Relaxed structures: P-4m2 AlInP2(001) [zincblende (100)] on Fm-3m Ar(100)

4 cells of AlInP2(001) on 5 of Ar(100), with [010] along [01-3]; the film is strained by +2.3% and +2.3% in the plane and −2.6% along its normal. The learned potential PET-MAD placed the film on the substrate, for up to three pairs of terminations. DFT then relaxed up to 6 Å on each side of the interface, with the rest of the substrate held and the rest of the film rigid, and the same atoms of each slab alone.

The interface (16 Al, 35 Ar, 16 In and 32 P atoms), relaxed in r2SCAN+rVV10:
99
Lattice="3.6603 7.3206 0 -7.3206 3.6603 0 0 0 53.76" pbc="T T F"
Ar -3.716 3.652 7.123
Ar -0.056 3.652 7.123
Ar -3.716 7.312 7.123
Ar -0.056 7.312 7.123
Ar 3.604 7.312 7.123
Ar -1.859 1.823 9.863
Ar -5.52 5.484 9.863
Ar -1.859 5.484 9.863
Ar 1.801 5.484 9.863
Ar -1.859 9.144 9.863
Ar 0 0 12.591
Ar -3.66 3.66 12.591
Ar 0 3.66 12.591
Ar -3.66 7.321 12.591
Ar 0 7.321 12.591
Ar -1.83 1.83 15.179
Ar -5.49 5.49 15.179
Ar -1.83 5.49 15.179
Ar 1.83 5.49 15.179
Ar -1.83 9.151 15.179
Ar 0 0 17.767
Ar -3.66 3.66 17.767
Ar 0 3.66 17.767
Ar -3.66 7.321 17.767
Ar 0 7.321 17.767
Ar -1.822 5.434 20.494
Ar -5.483 5.455 20.541
Ar 1.863 5.487 20.5
Ar -1.789 9.163 20.518
Ar -1.805 1.825 20.662
Ar -3.582 7.309 23.108
Ar -0.051 7.192 23.164
Ar 0.197 3.596 23.328
Ar 3.55 7.352 23.507
Ar -3.688 3.536 23.591
In -2.005 2.036 26.674
In -3.836 7.528 26.685
P -0.954 4.156 27.014
P -4.903 5.413 27.004
P 0.603 7.237 27.013
P -2.769 9.642 27.013
Al 0.737 2.955 28.348
Al -2.93 4.779 28.346
Al 2.576 6.614 28.349
Al -1.088 8.438 28.35
P -0.185 1.13 29.638
P -3.827 2.944 29.639
P 1.667 4.778 29.636
P -2.019 6.613 29.636
In -5.667 3.866 31.146
In -0.176 5.696 31.145
In -2.007 2.036 31.162
In -3.836 7.526 31.161
P -1.091 3.866 32.672
P -4.751 5.696 32.672
P 0.74 7.526 32.672
P -2.921 9.356 32.672
Al 0.741 2.952 33.93
Al -2.92 4.782 33.93
Al 2.571 6.612 33.93
Al -1.09 8.442 33.93
P -0.177 1.123 35.188
P -3.838 2.953 35.188
P 1.653 4.783 35.188
P -2.008 6.613 35.188
In -2.008 2.037 36.7
In -5.669 3.867 36.7
In -0.178 5.698 36.7
In -3.838 7.528 36.7
P -1.091 3.866 38.212
P -4.751 5.696 38.212
P 0.74 7.526 38.212
P -2.921 9.356 38.212
Al 0.741 2.952 39.47
Al -2.92 4.782 39.47
Al 2.571 6.612 39.47
Al -1.09 8.442 39.47
P -0.177 1.123 40.728
P -3.838 2.953 40.728
P 1.653 4.783 40.728
P -2.008 6.613 40.728
In -2.008 2.037 42.24
In -5.669 3.867 42.24
In -0.178 5.698 42.24
In -3.838 7.528 42.24
P -1.079 3.876 43.746
P -4.753 5.684 43.749
P 0.737 7.514 43.749
P -2.909 9.367 43.746
Al 0.744 2.954 45.033
Al -2.916 4.78 45.032
Al 2.575 6.61 45.032
Al -1.086 8.444 45.033
P -0.454 1.265 46.358
P -3.556 2.816 46.361
P 1.935 4.646 46.361
P -2.284 6.755 46.358
In -5.667 3.867 46.629
In -0.176 5.697 46.629

The strained slab of P-4m2 AlInP2(001) [zincblende (100)] alone (16 Al, 16 In and 32 P atoms), relaxed in r2SCAN+rVV10:
64
Lattice="3.6603 7.3206 0 -7.3206 3.6603 0 0 0 33.6" pbc="T T F"
In -2.002 2.034 6.816
In -3.833 7.525 6.816
P -0.944 4.153 7.121
P -4.892 5.407 7.12
P 0.598 7.237 7.121
P -2.774 9.643 7.121
Al 0.742 2.95 8.455
Al -2.919 4.78 8.455
Al 2.572 6.61 8.455
Al -1.088 8.44 8.455
P -0.185 1.125 9.741
P -3.821 2.943 9.742
P 1.669 4.774 9.741
P -2.015 6.616 9.742
In -5.664 3.863 11.247
In -0.174 5.693 11.247
In -2.004 2.033 11.265
In -3.834 7.524 11.265
P -1.087 3.862 12.771
P -4.747 5.692 12.771
P 0.743 7.523 12.771
P -2.917 9.353 12.771
Al 0.744 2.948 14.029
Al -2.916 4.778 14.029
Al 2.574 6.608 14.029
Al -1.086 8.439 14.029
P -0.174 1.119 15.287
P -3.834 2.949 15.287
P 1.656 4.779 15.287
P -2.004 6.609 15.287
In -2.005 2.034 16.799
In -5.665 3.864 16.799
In -0.175 5.694 16.799
In -3.835 7.524 16.799
P -1.087 3.862 18.311
P -4.747 5.692 18.311
P 0.743 7.523 18.311
P -2.917 9.353 18.311
Al 0.744 2.948 19.569
Al -2.916 4.778 19.569
Al 2.574 6.608 19.569
Al -1.086 8.439 19.569
P -0.174 1.119 20.827
P -3.834 2.949 20.827
P 1.656 4.779 20.827
P -2.004 6.609 20.827
In -2.005 2.034 22.339
In -5.665 3.864 22.339
In -0.175 5.694 22.339
In -3.835 7.524 22.339
P -1.075 3.873 23.845
P -4.75 5.681 23.849
P 0.741 7.511 23.849
P -2.905 9.363 23.845
Al 0.748 2.95 25.132
Al -2.912 4.777 25.131
Al 2.578 6.607 25.131
Al -1.082 8.441 25.132
P -0.451 1.261 26.457
P -3.552 2.813 26.46
P 1.938 4.643 26.46
P -2.281 6.752 26.457
In -5.663 3.864 26.728
In -0.173 5.694 26.728
